Relaxed surfaces of Cu2CdSnSe4 (I-42m)

Miller indices refer to the conventional cell with roughly a = 5.8 Å, c = 11.4 Å. A slab's termination, or an adsorbate's site, needn't be the most stable one. Unless it was free, the lattice is the bulk crystal's, which may come from another functional.

A (001) slab with CdSe4Sn beyond the crystal's formula (Cd4Cu6Se16Sn4), relaxed in r2SCAN:
30
Lattice="5.8483 0 0 0 11.6966 0 0 0 25.8529" pbc="T T F"
Se 4.441 1.652 8.468
Se 1.529 4.352 8.454
Se 4.329 7.355 8.463
Se 1.404 10.035 8.477
Cu 2.923 11.691 8.455
Cd 0.006 5.849 9.941
Sn 2.893 3.006 10.023
Sn 2.957 8.69 10.033
Cd 5.844 11.695 10.016
Se 1.506 1.506 11.662
Se 4.367 4.371 11.678
Se 1.483 7.328 11.692
Se 4.343 10.187 11.677
Cu 2.927 0.001 12.922
Cu 5.847 2.926 12.922
Cu 2.923 5.847 12.931
Cu 0.003 8.771 12.931
Se 4.407 1.445 14.161
Se 1.443 4.401 14.175
Se 4.43 7.266 14.191
Se 1.419 10.282 14.176
Sn 0.033 0.082 15.82
Sn 5.817 5.767 15.83
Cd 2.92 8.774 15.837
Cd 2.93 2.924 15.912
Se 1.405 1.418 17.39
Se 4.453 4.42 17.399
Se 1.517 7.12 17.385
Cu 5.847 8.778 17.397
Se 4.328 10.434 17.376
